Relaxed point defects in CdHgP4 (Pc)

Each is one defect in a periodic cell, named by the atoms that it adds and removes. Nearby atoms may have rearranged, and its site needn't be the most stable one. Unless it was free, the lattice is the bulk crystal's, which may come from another functional.

Hg in place of one Cd atom (Cd7Hg9P32, charge -3, atomic moments summing to 0.4 μB), relaxed in r2SCAN+rVV10:
48
Lattice="0 -10.8247 0 0.0147 -5.4124 -9.8712 10.2879 -5.4124 -0.0155" pbc="T T T"
P 2.114 -13.779 -9.811
P 7.211 -13.637 -9.783
P 9.801 -10.831 -9.758
P 2.141 -8.199 -9.836
P 8.228 -15.189 -8.653
P 3.061 -9.816 -8.71
P 8.167 -9.746 -8.726
P 3.123 -15.282 -8.625
Cd 6.576 -17.189 -8.43
Hg 1.235 -11.665 -8.43
Cd 6.425 -11.594 -8.37
Cd 1.381 -6.306 -8.259
Hg 3.735 -14.209 -6.471
Hg 3.761 -8.863 -6.465
Hg 8.898 -8.776 -6.525
Hg 8.92 -14.255 -6.447
P 0.484 -12.469 -6.104
P 5.564 -12.455 -6.148
P 5.663 -7.085 -6.132
P 0.474 -7.068 -6.042
P 9.652 -10.887 -5.1
P 4.61 -5.516 -5.072
P 9.743 -16.331 -5.001
P 4.591 -10.909 -5
P 7.129 -13.328 -4.877
P 1.99 -13.407 -4.784
P 2.039 -7.963 -4.771
P 7.155 -7.969 -4.78
P 8.21 -11.86 -3.739
P 3.066 -11.845 -3.743
P 3.097 -6.363 -3.744
P 8.174 -6.371 -3.722
Cd 6.38 -15.379 -3.476
Cd 1.293 -10.076 -3.402
Cd 6.436 -10.077 -3.375
Cd 1.153 -4.712 -3.332
Hg 10.254 -12.522 -2.139
Hg 3.974 -12.793 -1.617
Hg 3.883 -7.432 -1.606
Hg 9 -7.302 -1.551
P 5.685 -3.773 -1.192
P 0.59 -9.455 -1.077
P 5.647 -9.204 -1.127
P 0.481 -3.652 -1.127
P 7.374 -13.625 -0.175
P 9.723 -10.658 -0.124
P 4.631 -5.308 -0.097
P 4.674 -10.765 -0.01

Hg in place of one P atom (Cd8Hg9P31, charge +3), relaxed in r2SCAN+rVV10:
48
Lattice="0 -10.8247 0 0.0147 -5.4124 -9.8712 10.2879 -5.4124 -0.0155" pbc="T T T"
P 7.287 -18.99 -9.784
P 4.669 -16.148 -9.809
P 7.262 -13.664 -9.837
P 2.137 -13.644 -9.838
P 2.075 -8.261 -9.813
P 3.049 -15.216 -8.668
P 8.244 -15.212 -8.687
P 8.236 -9.782 -8.694
P 2.79 -9.778 -8.508
Cd 1.275 -6.209 -8.351
Cd 1.218 -11.773 -8.331
Cd 6.487 -16.997 -8.233
Cd 6.69 -11.771 -8.222
Hg 3.763 -14.332 -6.453
Hg 9.022 -14.324 -6.471
Hg 3.85 -8.864 -6.484
Hg 8.954 -8.932 -6.461
P 0.474 -12.558 -6.084
P 5.55 -12.476 -6.108
P 0.518 -7.101 -6.107
P 5.642 -7.124 -6.085
P 9.774 -16.371 -5.037
P 7.194 -13.339 -4.959
P 4.602 -10.898 -4.983
P 9.792 -10.939 -5.015
P 4.619 -5.536 -5.027
P 2.049 -13.405 -4.825
P 2.06 -7.987 -4.839
P 7.201 -8.015 -4.842
P 8.221 -11.814 -3.789
P 8.232 -6.435 -3.77
P 3.053 -11.807 -3.748
P 3.086 -6.408 -3.738
Cd 6.52 -15.431 -3.61
Cd 1.257 -10.032 -3.419
Cd 6.447 -10.016 -3.406
Cd 1.294 -4.598 -3.392
Hg 3.89 -7.642 -1.771
Hg 9.172 -12.746 -1.669
Hg 4.015 -12.595 -1.579
Hg 9.007 -7.391 -1.63
P 5.986 -14.239 -1.449
P 0.516 -9.186 -1.166
P 0.464 -3.76 -1.169
P 5.674 -9.259 -1.123
Hg 4.62 -5.115 -0.174
P 9.746 -5.319 -0.089
P 9.766 -10.735 -0.043

Hg in place of one P atom (Cd8Hg9P31, charge +5), relaxed in r2SCAN+rVV10:
48
Lattice="0 -10.8247 0 0.0147 -5.4124 -9.8712 10.2879 -5.4124 -0.0155" pbc="T T T"
P 4.71 -10.739 -9.876
P 7.301 -13.68 -9.844
P 2.183 -14 -9.74
P 8.32 -9.872 -8.756
P 8.271 -15.23 -8.661
P 3.118 -9.834 -8.705
Cd 6.665 -17.183 -8.374
Cd 6.529 -11.686 -8.372
Cd 1.121 -6.517 -8.381
Cd 1.339 -11.629 -8.318
Hg 3.69 -16.143 -7.851
Hg 8.962 -14.233 -6.499
Hg 3.775 -8.926 -6.484
Hg 8.997 -8.926 -6.516
P 5.652 -7.189 -6.195
P 0.47 -12.484 -6.122
P 5.705 -12.327 -6.09
Hg 3.905 -14.012 -6.046
P 0.49 -7.041 -6.05
P 9.717 -16.326 -5.074
P 4.609 -5.604 -5.117
P 9.788 -10.866 -4.986
P 7.226 -13.326 -4.868
P 4.584 -10.849 -4.949
P 2.048 -7.975 -4.855
P 7.2 -8.02 -4.899
P 1.927 -13.326 -4.731
P 8.23 -11.76 -3.76
P 3.11 -6.425 -3.773
P 8.183 -6.421 -3.812
P 3.019 -11.759 -3.688
Cd 6.468 -15.388 -3.506
Cd 1.201 -9.936 -3.471
Cd 6.396 -9.944 -3.397
Cd 1.319 -4.641 -3.377
Hg 3.951 -12.932 -1.747
Hg 9.073 -7.43 -1.729
Hg 8.877 -12.597 -1.553
Hg 3.817 -7.224 -1.468
P 0.531 -3.759 -1.159
P 5.681 -3.837 -1.218
P 5.603 -9.154 -1.054
P 0.569 -9.021 -1.113
P 4.828 -10.921 -0.231
P 9.854 -5.304 -0.117
P 7.269 -13.746 -0.013
P 9.821 -10.705 -0.046
P 2.181 -2.851 -0.008

Hg in place of one P atom (Cd8Hg9P31, charge -1), loosely relaxed in r2SCAN+rVV10:
48
Lattice="0 -10.8247 0 0.0147 -5.4124 -9.8712 10.2879 -5.4124 -0.0155" pbc="T T T"
P 7.282 -13.793 -9.859
P 2.14 -13.634 -9.851
P 9.743 -10.733 -9.881
P 4.615 -16.203 -9.81
P 2.025 -8.13 -9.743
P 8.288 -15.325 -8.716
P 8.107 -9.843 -8.731
P 3.078 -15.163 -8.64
P 2.91 -9.699 -8.561
Cd 6.523 -11.876 -8.394
Cd 6.483 -17.154 -8.337
Cd 1.305 -11.624 -8.334
Cd 1.286 -6.144 -8.305
Hg 9.077 -14.227 -6.601
Hg 8.903 -8.917 -6.532
Hg 3.824 -14.293 -6.421
Hg 3.764 -8.834 -6.426
P 0.454 -12.53 -6.133
P 5.637 -12.476 -6.124
P 5.636 -7.087 -6.075
P 0.575 -7.018 -6.05
P 9.752 -16.342 -5.08
P 7.28 -13.358 -4.975
P 4.624 -10.912 -5.03
P 9.811 -10.881 -5.002
P 4.666 -5.5 -4.982
P 2.027 -13.365 -4.845
P 7.185 -7.987 -4.815
P 2.07 -7.909 -4.731
P 3.043 -11.78 -3.772
P 8.271 -11.837 -3.778
P 8.229 -6.393 -3.766
P 3.148 -6.364 -3.649
Cd 6.533 -15.338 -3.494
Cd 6.455 -10.084 -3.44
Cd 1.24 -10.006 -3.438
Cd 1.335 -4.555 -3.361
Hg 9.116 -12.849 -1.632
Hg 3.751 -12.698 -1.558
Hg 4.069 -7.588 -1.648
Hg 9.015 -7.372 -1.608
P 5.702 -14.268 -1.437
P 5.706 -9.399 -1.135
P 0.533 -9.237 -1.131
P 0.506 -3.716 -1.135
P 7.235 -13.609 -0.064
P 9.825 -10.756 -0.127
Hg 4.66 -5.367 -0.132

Hg in place of one P atom (Cd8Hg9P31, charge -3), loosely relaxed in r2SCAN+rVV10:
48
Lattice="0 -10.8247 0 0.0147 -5.4124 -9.8712 10.2879 -5.4124 -0.0155" pbc="T T T"
P 4.675 -10.822 -9.866
P 2.106 -8.324 -9.852
P 9.798 -16.19 -9.83
P 2.078 -13.781 -9.803
P 7.334 -13.628 -9.812
P 7.242 -19.172 -9.714
P 3.071 -9.871 -8.696
P 8.281 -9.936 -8.685
Hg 3.348 -15.807 -8.626
P 8.285 -15.171 -8.632
Cd 1.405 -11.81 -8.384
Cd 6.57 -17.032 -8.343
Cd 6.466 -11.731 -8.272
Cd 1.221 -6.411 -8.257
Hg 3.688 -14.021 -6.654
Hg 9.057 -8.854 -6.551
Hg 3.807 -8.759 -6.579
Hg 8.853 -14.31 -6.332
P 5.631 -6.99 -6.14
P 0.551 -12.465 -6.047
P 5.671 -12.4 -5.974
P 0.41 -7.138 -6.013
P 9.784 -16.33 -4.984
P 9.775 -10.92 -4.991
P 4.604 -10.822 -4.965
P 7.232 -7.917 -4.97
P 4.591 -5.445 -5.042
P 2.051 -7.973 -4.834
P 2.057 -13.339 -4.715
P 7.163 -13.293 -4.679
P 8.232 -6.425 -3.752
P 3.088 -11.758 -3.668
P 3.14 -6.445 -3.726
P 8.25 -11.723 -3.636
Cd 6.499 -9.873 -3.508
Cd 6.406 -15.468 -3.418
Cd 1.297 -9.97 -3.367
Cd 1.349 -4.654 -3.432
Hg 3.994 -12.86 -1.612
Hg 9.138 -7.45 -1.626
Hg 8.948 -12.842 -1.527
Hg 3.776 -7.448 -1.495
P 5.79 -9.087 -1.28
P 0.452 -9.166 -1.163
P 0.532 -3.918 -1.168
P 5.693 -3.896 -1.108
P 5.125 -10.897 -0.388
P 9.82 -5.391 -0.093

Hg in place of one P atom (Cd8Hg9P31, charge +4, atomic moments summing to 0.5 μB), relaxed in r2SCAN+rVV10:
48
Lattice="0 -10.8247 0 0.0147 -5.4124 -9.8712 10.2879 -5.4124 -0.0155" pbc="T T T"
P 7.329 -13.633 -9.844
P 1.889 -13.503 -9.766
P 4.719 -10.748 -9.787
P 7.299 -19.161 -9.736
Hg 3.302 -15.336 -8.9
P 8.286 -15.168 -8.652
P 8.337 -9.897 -8.658
P 3.109 -9.798 -8.677
Cd 6.656 -17.095 -8.29
Cd 6.554 -11.685 -8.28
Cd 1.223 -11.482 -8.267
Cd 1.156 -6.577 -8.291
Hg 8.967 -14.304 -6.419
Hg 3.816 -8.93 -6.438
Hg 9.011 -8.941 -6.422
Hg 3.885 -14.372 -6.205
P 5.622 -7.128 -6.172
P 0.45 -12.476 -6.108
P 5.651 -12.521 -6.11
P 0.496 -7.119 -5.982
P 9.742 -16.353 -4.976
P 4.587 -10.967 -5.028
P 4.646 -5.608 -4.996
P 1.97 -13.413 -4.852
P 9.768 -10.942 -4.944
P 7.179 -7.999 -4.903
P 7.19 -13.408 -4.827
P 2.068 -8.04 -4.793
P 3.063 -11.891 -3.76
P 8.188 -6.448 -3.765
P 8.184 -11.822 -3.726
P 3.102 -6.466 -3.729
Cd 6.396 -9.981 -3.501
Cd 6.457 -15.441 -3.412
Cd 1.299 -10.058 -3.383
Cd 1.313 -4.641 -3.378
Hg 4.039 -12.95 -1.766
Hg 9.152 -7.335 -1.653
Hg 8.885 -12.768 -1.563
Hg 3.784 -7.185 -1.442
P 0.49 -9.101 -1.163
P 5.737 -9.119 -1.165
P 0.577 -3.719 -1.154
P 5.735 -3.866 -1.117
P 5.092 -10.954 -0.338
P 9.773 -10.65 -0.104
P 9.883 -5.314 -0.022
P 2.244 -2.802 -0.005

Hg in place of one P atom (Cd8Hg9P31, charge -2, atomic moments summing to 0.5 μB), relaxed in r2SCAN+rVV10:
48
Lattice="0 -10.8247 0 0.0147 -5.4124 -9.8712 10.2879 -5.4124 -0.0155" pbc="T T T"
P 9.786 -16.154 -9.883
P 7.304 -13.638 -9.852
P 4.657 -10.803 -9.864
P 2.141 -8.277 -9.859
P 2.057 -13.689 -9.814
P 7.252 -19.164 -9.699
P 8.267 -15.169 -8.666
P 8.277 -9.94 -8.67
P 3.081 -9.827 -8.68
Hg 3.407 -15.585 -8.625
Cd 1.361 -11.728 -8.398
Cd 6.536 -17.018 -8.348
Cd 6.453 -11.748 -8.296
Cd 1.272 -6.363 -8.282
Hg 9.054 -8.854 -6.545
Hg 3.835 -8.78 -6.538
Hg 8.918 -14.296 -6.402
Hg 3.658 -14.31 -6.315
P 0.551 -12.459 -6.082
P 5.647 -6.993 -6.114
P 5.594 -12.508 -6.043
P 0.448 -7.105 -6.035
P 9.804 -16.319 -5.012
P 4.602 -10.888 -5.016
P 9.758 -10.927 -4.99
P 7.246 -7.932 -4.954
P 4.66 -5.502 -4.907
P 7.159 -13.362 -4.767
P 2.062 -7.975 -4.835
P 1.996 -13.325 -4.69
P 8.271 -6.426 -3.769
P 3.086 -11.758 -3.681
P 8.202 -11.782 -3.699
P 3.114 -6.457 -3.692
Cd 6.474 -9.917 -3.54
Cd 6.499 -15.469 -3.359
Cd 1.298 -9.964 -3.362
Cd 1.313 -4.668 -3.399
Hg 4.015 -12.902 -1.674
Hg 8.928 -12.835 -1.552
Hg 9.116 -7.4 -1.606
Hg 3.804 -7.448 -1.496
P 5.762 -9.124 -1.306
P 0.463 -9.128 -1.158
P 0.53 -3.844 -1.159
P 5.708 -3.89 -1.095
P 5.062 -10.922 -0.404
P 9.841 -5.36 -0.082

Cd in place of one P atom (Cd9Hg8P31, charge +1), relaxed in r2SCAN+rVV10:
48
Lattice="0 -10.8247 0 0.0147 -5.4124 -9.8712 10.2879 -5.4124 -0.0155" pbc="T T T"
P 7.237 -13.659 -9.859
P 2.11 -13.638 -9.83
P 2.082 -8.248 -9.727
P 8.195 -9.759 -8.753
P 3.071 -15.205 -8.685
P 8.215 -15.238 -8.739
Cd 6.45 -17.084 -8.365
Cd 1.086 -11.736 -8.39
P 2.72 -9.82 -8.387
Cd 1.298 -6.193 -8.338
Cd 6.676 -11.734 -8.25
Hg 9.036 -14.261 -6.584
Hg 3.778 -14.305 -6.464
Hg 8.907 -8.917 -6.502
Hg 3.801 -8.858 -6.385
P 0.432 -12.537 -6.124
P 5.549 -12.454 -6.141
P 5.62 -7.096 -6.126
P 0.527 -7.046 -6.09
P 9.752 -16.34 -5.084
P 7.221 -13.332 -5.025
P 4.59 -10.91 -4.977
P 9.774 -10.896 -5.038
P 4.641 -5.5 -5.045
P 2.018 -13.375 -4.871
P 7.17 -7.983 -4.858
P 2.039 -7.913 -4.776
P 8.213 -11.819 -3.822
P 8.225 -6.406 -3.793
P 3.028 -11.822 -3.736
P 3.093 -6.315 -3.731
Cd 6.543 -15.369 -3.628
Cd 1.25 -10.02 -3.456
Cd 6.442 -10.027 -3.429
Cd 1.261 -4.533 -3.406
Hg 3.851 -7.582 -1.75
Hg 9.089 -12.838 -1.718
Hg 3.909 -12.8 -1.59
Hg 9.027 -7.352 -1.628
P 5.837 -14.409 -1.461
P 0.519 -9.204 -1.18
P 5.644 -9.241 -1.162
P 0.505 -3.718 -1.152
P 9.719 -10.712 -0.183
P 7.26 -13.591 -0.05
P 9.758 -5.308 -0.066
Cd 4.489 -5.093 -0.059
P 4.605 -10.752 -0.036

Cd in place of one P atom (Cd9Hg8P31, charge +3), relaxed in r2SCAN+rVV10:
48
Lattice="0 -10.8247 0 0.0147 -5.4124 -9.8712 10.2879 -5.4124 -0.0155" pbc="T T T"
P 7.238 -13.681 -9.859
P 7.239 -19.032 -9.842
P 2.139 -13.619 -9.838
P 2.03 -8.237 -9.847
P 3.07 -15.2 -8.695
P 8.204 -15.239 -8.707
P 8.238 -9.779 -8.737
P 2.639 -9.673 -8.428
Cd 6.436 -17.049 -8.314
Cd 1.165 -11.752 -8.341
Cd 1.259 -6.136 -8.346
Cd 6.741 -11.775 -8.226
Hg 3.771 -14.312 -6.469
Hg 8.997 -14.298 -6.522
Hg 8.924 -8.906 -6.498
Hg 3.829 -8.811 -6.453
P 0.442 -12.537 -6.1
P 5.542 -12.45 -6.141
P 0.502 -7.076 -6.119
P 5.631 -7.083 -6.101
P 9.76 -16.34 -5.06
P 7.186 -13.328 -4.983
P 4.59 -10.873 -5.027
P 9.777 -10.914 -5.03
P 4.621 -5.494 -5.032
P 2.036 -13.376 -4.862
P 7.188 -7.986 -4.865
P 2.038 -7.932 -4.82
P 3.033 -11.777 -3.781
P 8.21 -11.809 -3.822
P 8.22 -6.406 -3.794
P 3.082 -6.344 -3.742
Cd 6.518 -15.386 -3.593
Cd 6.439 -10.006 -3.455
Cd 1.245 -10.001 -3.444
Cd 1.278 -4.53 -3.407
Hg 3.891 -7.638 -1.808
Hg 9.091 -12.758 -1.664
Hg 4.137 -12.691 -1.745
Hg 8.956 -7.374 -1.653
P 5.844 -14.5 -1.348
P 5.66 -9.274 -1.171
P 0.513 -9.152 -1.195
P 0.416 -3.739 -1.162
P 9.729 -10.75 -0.081
P 9.762 -5.299 -0.131
P 4.618 -10.758 -0.021
Cd 4.405 -5.278 -0.043

Cd in place of one P atom (Cd9Hg8P31, charge +5), loosely relaxed in r2SCAN+rVV10:
48
Lattice="0 -10.8247 0 0.0147 -5.4124 -9.8712 10.2879 -5.4124 -0.0155" pbc="T T T"
P 7.237 -19.021 -9.837
P 2.722 -15.41 -9.341
P 8.289 -15.224 -8.766
P 3.122 -9.793 -8.748
P 8.304 -9.741 -8.743
Cd 0.473 -7.025 -8.574
Cd 6.573 -11.604 -8.476
Cd 6.474 -17.002 -8.372
Cd 1.295 -11.407 -8.174
Cd 2.494 -5.496 -6.954
Hg 9.021 -8.784 -6.56
Hg 8.944 -14.388 -6.508
Hg 3.798 -8.904 -6.513
Hg 3.956 -13.958 -6.191
P 5.743 -12.291 -6.205
P 5.616 -7.11 -6.219
P 0.497 -12.407 -6.056
P 0.59 -7.037 -6.035
P 4.552 -5.535 -5.164
P 9.797 -10.846 -5.088
P 7.237 -13.314 -4.98
P 4.663 -10.821 -5.032
P 7.217 -7.907 -4.96
P 9.825 -16.236 -4.932
P 2.082 -8.032 -4.779
P 1.996 -13.278 -4.745
P 8.266 -11.77 -3.869
P 8.164 -17.149 -3.811
P 3.077 -6.387 -3.775
P 3.129 -11.72 -3.728
Cd 6.436 -15.28 -3.509
Cd 6.517 -9.945 -3.529
Cd 1.298 -4.619 -3.461
Cd 1.317 -9.936 -3.211
Hg 9.025 -7.551 -1.841
Hg 4.288 -7.195 -1.8
Hg 4.027 -12.817 -1.731
Hg 8.68 -12.446 -1.578
P 5.722 -9.132 -1.287
P 0.537 -3.83 -1.252
P 5.69 -3.754 -1.193
P 1.127 -9.246 -0.7
P 9.809 -16.011 -0.149
P 9.87 -10.771 -0.091
P 4.64 -10.593 -0.096
P 4.686 -5.3 -0.072
P 2.141 -2.854 -0.076
P 7.304 -8.235 -0.012

Cd in place of one P atom (Cd9Hg8P31, charge -1), loosely relaxed in r2SCAN+rVV10:
48
Lattice="0 -10.8247 0 0.0147 -5.4124 -9.8712 10.2879 -5.4124 -0.0155" pbc="T T T"
P 7.283 -13.815 -9.867
P 2.141 -13.647 -9.855
P 9.73 -10.739 -9.875
P 4.622 -16.214 -9.8
P 2.017 -8.141 -9.73
P 8.296 -15.332 -8.712
P 8.078 -9.86 -8.734
P 3.08 -15.172 -8.64
Cd 6.427 -11.887 -8.471
P 2.913 -9.701 -8.535
Cd 6.491 -17.154 -8.319
Cd 1.313 -11.645 -8.338
Cd 1.28 -6.142 -8.3
Hg 9.098 -14.223 -6.611
Hg 8.884 -8.937 -6.532
Hg 3.819 -14.31 -6.414
Hg 3.766 -8.834 -6.399
P 0.446 -12.543 -6.139
P 5.63 -12.481 -6.147
P 5.634 -7.085 -6.061
P 0.586 -7.021 -6.042
P 9.751 -16.351 -5.087
P 7.282 -13.36 -5.01
P 4.62 -10.926 -5.036
P 9.811 -10.887 -4.998
P 4.661 -5.5 -4.965
P 2.02 -13.377 -4.849
P 7.181 -7.991 -4.805
P 2.073 -7.909 -4.71
P 3.038 -11.792 -3.779
P 8.267 -11.849 -3.79
P 8.234 -6.396 -3.764
P 3.164 -6.379 -3.617
Cd 6.545 -15.335 -3.508
Cd 6.449 -10.101 -3.444
Cd 1.237 -10.015 -3.44
Cd 1.345 -4.571 -3.362
Hg 9.134 -12.847 -1.641
Hg 9.017 -7.377 -1.606
P 5.74 -14.182 -1.478
Hg 3.714 -12.677 -1.544
Hg 4.138 -7.505 -1.539
P 5.71 -9.42 -1.141
P 0.532 -9.25 -1.129
P 0.511 -3.721 -1.139
Cd 4.639 -5.209 -0.203
P 7.259 -13.597 -0.055
P 9.838 -10.757 -0.126

Cd in place of one P atom (Cd9Hg8P31, charge -3), relaxed in r2SCAN+rVV10:
48
Lattice="0 -10.8247 0 0.0147 -5.4124 -9.8712 10.2879 -5.4124 -0.0155" pbc="T T T"
P 4.68 -10.846 -9.863
P 9.776 -16.185 -9.84
P 7.317 -13.635 -9.818
P 7.235 -19.193 -9.68
Cd 3.305 -15.525 -8.705
P 8.289 -9.958 -8.664
P 3.065 -9.893 -8.717
P 8.267 -15.174 -8.637
Cd 6.527 -17.017 -8.355
Cd 1.364 -11.79 -8.378
Cd 6.462 -11.749 -8.258
Cd 1.412 -6.423 -8.204
Hg 3.768 -8.638 -6.673
Hg 3.746 -14.136 -6.536
Hg 9.057 -8.875 -6.535
Hg 8.86 -14.314 -6.342
P 0.568 -12.495 -6.054
P 5.636 -6.971 -6.127
P 5.648 -12.414 -5.971
P 0.407 -7.14 -6.012
P 9.803 -16.346 -5.005
P 9.758 -10.939 -4.981
P 4.573 -10.817 -5.001
P 7.24 -7.915 -4.971
P 4.615 -5.454 -4.988
P 2.043 -7.981 -4.826
P 2.07 -13.351 -4.71
P 7.152 -13.315 -4.684
P 8.268 -6.439 -3.753
P 3.1 -11.763 -3.668
P 3.117 -6.445 -3.718
P 8.219 -11.744 -3.635
Cd 6.474 -9.881 -3.547
Cd 6.455 -15.488 -3.39
Cd 1.3 -9.989 -3.367
Cd 1.323 -4.654 -3.43
Hg 4.013 -12.893 -1.626
Hg 9.147 -7.385 -1.568
Hg 8.908 -12.844 -1.51
Hg 3.851 -7.463 -1.542
P 5.802 -9.123 -1.295
P 0.416 -9.181 -1.178
P 0.509 -3.911 -1.177
P 5.706 -3.918 -1.095
P 5.056 -10.897 -0.375
P 2.013 -8.261 -0.034
P 9.888 -5.406 -0.019
P 2.092 -2.938 -0.009

Cd in place of one P atom (Cd9Hg8P31, charge +2, atomic moments summing to 0.5 μB), relaxed in r2SCAN+rVV10:
48
Lattice="0 -10.8247 0 0.0147 -5.4124 -9.8712 10.2879 -5.4124 -0.0155" pbc="T T T"
P 7.239 -13.671 -9.864
P 2.121 -13.626 -9.839
P 2.068 -8.246 -9.786
P 3.066 -15.199 -8.692
P 8.212 -15.237 -8.725
P 8.222 -9.766 -8.745
Cd 1.117 -11.746 -8.369
P 2.673 -9.746 -8.397
Cd 6.448 -17.066 -8.341
Cd 1.277 -6.168 -8.347
Cd 6.725 -11.76 -8.23
Hg 9.013 -14.281 -6.552
Hg 3.771 -14.309 -6.466
Hg 8.915 -8.91 -6.497
Hg 3.826 -8.828 -6.423
P 0.437 -12.534 -6.113
P 5.545 -12.454 -6.141
P 0.513 -7.063 -6.105
P 5.629 -7.084 -6.112
P 9.757 -16.336 -5.073
P 7.203 -13.331 -5
P 4.589 -10.892 -5.005
P 9.775 -10.906 -5.035
P 4.634 -5.493 -5.036
P 2.025 -13.374 -4.865
P 7.181 -7.979 -4.859
P 2.042 -7.921 -4.804
P 3.03 -11.797 -3.761
P 8.21 -11.814 -3.822
P 8.224 -6.399 -3.794
P 3.086 -6.328 -3.74
Cd 6.53 -15.373 -3.602
Cd 1.249 -10.005 -3.453
Cd 6.441 -10.016 -3.446
Cd 1.27 -4.531 -3.41
Hg 3.872 -7.614 -1.787
Hg 9.076 -12.797 -1.687
Hg 4.022 -12.739 -1.663
Hg 8.999 -7.364 -1.646
P 5.826 -14.476 -1.393
P 5.652 -9.259 -1.169
P 0.512 -9.173 -1.19
P 0.468 -3.725 -1.157
P 9.724 -10.728 -0.139
P 9.762 -5.304 -0.102
P 7.234 -13.61 -0.012
P 4.612 -10.752 -0.024
Cd 4.441 -5.219 -0.032

Cd in place of one P atom (Cd9Hg8P31, charge +4, atomic moments summing to 0.5 μB), loosely relaxed in r2SCAN+rVV10:
48
Lattice="0 -10.8247 0 0.0147 -5.4124 -9.8712 10.2879 -5.4124 -0.0155" pbc="T T T"
P 7.322 -13.649 -9.86
P 7.218 -19.045 -9.84
P 2.847 -15.029 -9.171
P 8.272 -15.24 -8.751
P 8.311 -9.756 -8.759
P 3.117 -9.826 -8.747
Cd 0.498 -6.97 -8.597
Cd 6.569 -11.597 -8.482
Cd 6.414 -17.001 -8.415
Cd 1.282 -11.469 -8.224
Cd 2.505 -5.538 -7.019
Hg 9.002 -8.788 -6.562
Hg 8.953 -14.43 -6.491
Hg 3.8 -8.92 -6.509
Hg 3.931 -13.929 -6.347
P 5.756 -12.291 -6.205
P 5.616 -7.11 -6.22
P 0.496 -12.405 -6.057
P 0.59 -7.064 -6.044
P 4.544 -5.527 -5.185
P 9.805 -10.865 -5.099
P 7.235 -13.331 -4.98
P 4.669 -10.838 -5.023
P 9.859 -16.238 -4.896
P 7.211 -7.91 -4.945
P 2.022 -13.304 -4.795
P 2.088 -8.04 -4.771
P 8.276 -11.788 -3.873
P 8.169 -17.148 -3.809
P 3.087 -6.388 -3.78
P 3.128 -11.753 -3.745
Cd 6.411 -15.296 -3.517
Cd 6.522 -9.96 -3.5
Cd 1.306 -4.609 -3.47
Cd 1.369 -9.935 -3.119
Hg 9.008 -7.521 -1.806
Hg 4.307 -7.263 -1.831
Hg 3.994 -12.777 -1.674
Hg 8.68 -12.479 -1.572
P 0.529 -3.82 -1.256
P 5.736 -9.179 -1.239
P 5.659 -3.763 -1.207
P 1.121 -9.16 -0.639
P 9.827 -15.992 -0.197
P 9.849 -10.762 -0.105
P 4.567 -10.623 -0.117
P 4.674 -5.327 -0.089
P 2.135 -2.872 -0.059

Cd in place of one P atom (Cd9Hg8P31, charge -2, atomic moments summing to 0.5 μB), relaxed in r2SCAN+rVV10:
48
Lattice="0 -10.8247 0 0.0147 -5.4124 -9.8712 10.2879 -5.4124 -0.0155" pbc="T T T"
P 9.784 -16.155 -9.872
P 4.661 -10.81 -9.862
P 2.151 -8.284 -9.86
P 7.296 -13.641 -9.844
P 7.248 -19.176 -9.689
Cd 3.266 -15.398 -8.721
P 8.261 -15.174 -8.662
P 8.282 -9.947 -8.659
P 3.087 -9.834 -8.677
Cd 1.351 -11.715 -8.372
Cd 6.524 -17.025 -8.35
Cd 6.451 -11.748 -8.283
Cd 1.312 -6.381 -8.264
Hg 9.061 -8.869 -6.532
Hg 3.844 -8.79 -6.533
Hg 3.678 -14.331 -6.365
Hg 8.919 -14.311 -6.395
P 0.569 -12.485 -6.068
P 5.653 -7 -6.111
P 5.598 -12.516 -6.032
P 0.449 -7.119 -6.031
P 9.814 -16.337 -5.014
P 4.609 -10.891 -5.008
P 9.765 -10.938 -4.984
P 7.249 -7.94 -4.946
P 4.665 -5.5 -4.92
P 7.166 -13.366 -4.762
P 2.069 -7.977 -4.834
P 2.025 -13.349 -4.683
P 8.281 -6.435 -3.764
P 3.094 -11.769 -3.674
P 8.204 -11.783 -3.697
P 3.116 -6.449 -3.701
Cd 6.475 -9.92 -3.531
Cd 6.504 -15.477 -3.365
Cd 1.307 -9.973 -3.374
Cd 1.311 -4.668 -3.387
Hg 4.048 -12.899 -1.667
Hg 9.113 -7.384 -1.581
Hg 8.896 -12.822 -1.54
Hg 3.882 -7.457 -1.543
P 5.768 -9.162 -1.282
P 0.424 -9.13 -1.194
P 5.716 -3.902 -1.096
P 0.525 -3.842 -1.149
P 4.993 -10.915 -0.337
P 1.989 -8.169 -0.06
P 9.858 -5.36 -0.063

P in place of one Hg atom (Cd8Hg7P33, charge +1), loosely relaxed in r2SCAN+rVV10:
48
Lattice="0 -10.8247 0 0.0147 -5.4124 -9.8712 10.2879 -5.4124 -0.0155" pbc="T T T"
P 7.224 -13.727 -9.879
P 7.327 -18.974 -9.781
P 2.129 -13.702 -9.828
P 2.357 -8.133 -9.769
P 4.755 -16.234 -9.61
P 8.402 -15.174 -8.784
P 8.178 -9.802 -8.687
P 3.046 -15.259 -8.639
P 3.17 -9.799 -8.614
Cd 6.419 -11.688 -8.461
Cd 1.294 -11.613 -8.435
Cd 1.261 -6.218 -8.291
Cd 6.767 -17.036 -8.142
Hg 3.873 -14.278 -6.49
Hg 8.979 -14.281 -6.5
Hg 3.868 -8.872 -6.367
Hg 8.825 -8.895 -6.424
P 0.291 -12.443 -6.252
P 5.625 -12.444 -6.172
P 0.502 -7.09 -6.075
P 5.646 -7.05 -6.043
P 1.939 -13.36 -5.113
P 9.711 -16.304 -5.041
P 4.553 -10.972 -5.003
P 9.765 -10.915 -5.028
P 4.61 -5.476 -4.979
P 7.185 -13.352 -4.931
P 2.039 -7.971 -4.801
P 7.131 -7.945 -4.722
P 3.019 -12.032 -3.832
P 8.217 -11.811 -3.784
P 3.059 -6.372 -3.723
P 8.153 -6.312 -3.708
Cd 1.327 -4.477 -3.54
Cd 6.34 -15.244 -3.386
Cd 1.342 -10.139 -3.438
Cd 6.363 -10.09 -3.435
Hg 9.093 -12.903 -1.728
Hg 3.876 -7.579 -1.707
Hg 9.039 -7.333 -1.619
P 0.686 -3.572 -1.262
P 0.53 -9.249 -1.166
P 4.024 -12.644 -1.116
P 5.614 -9.374 -1.136
P 5.543 -3.553 -1.032
P 9.938 -10.581 -0.26
P 4.571 -5.277 -0.123
P 9.753 -5.321 -0.023
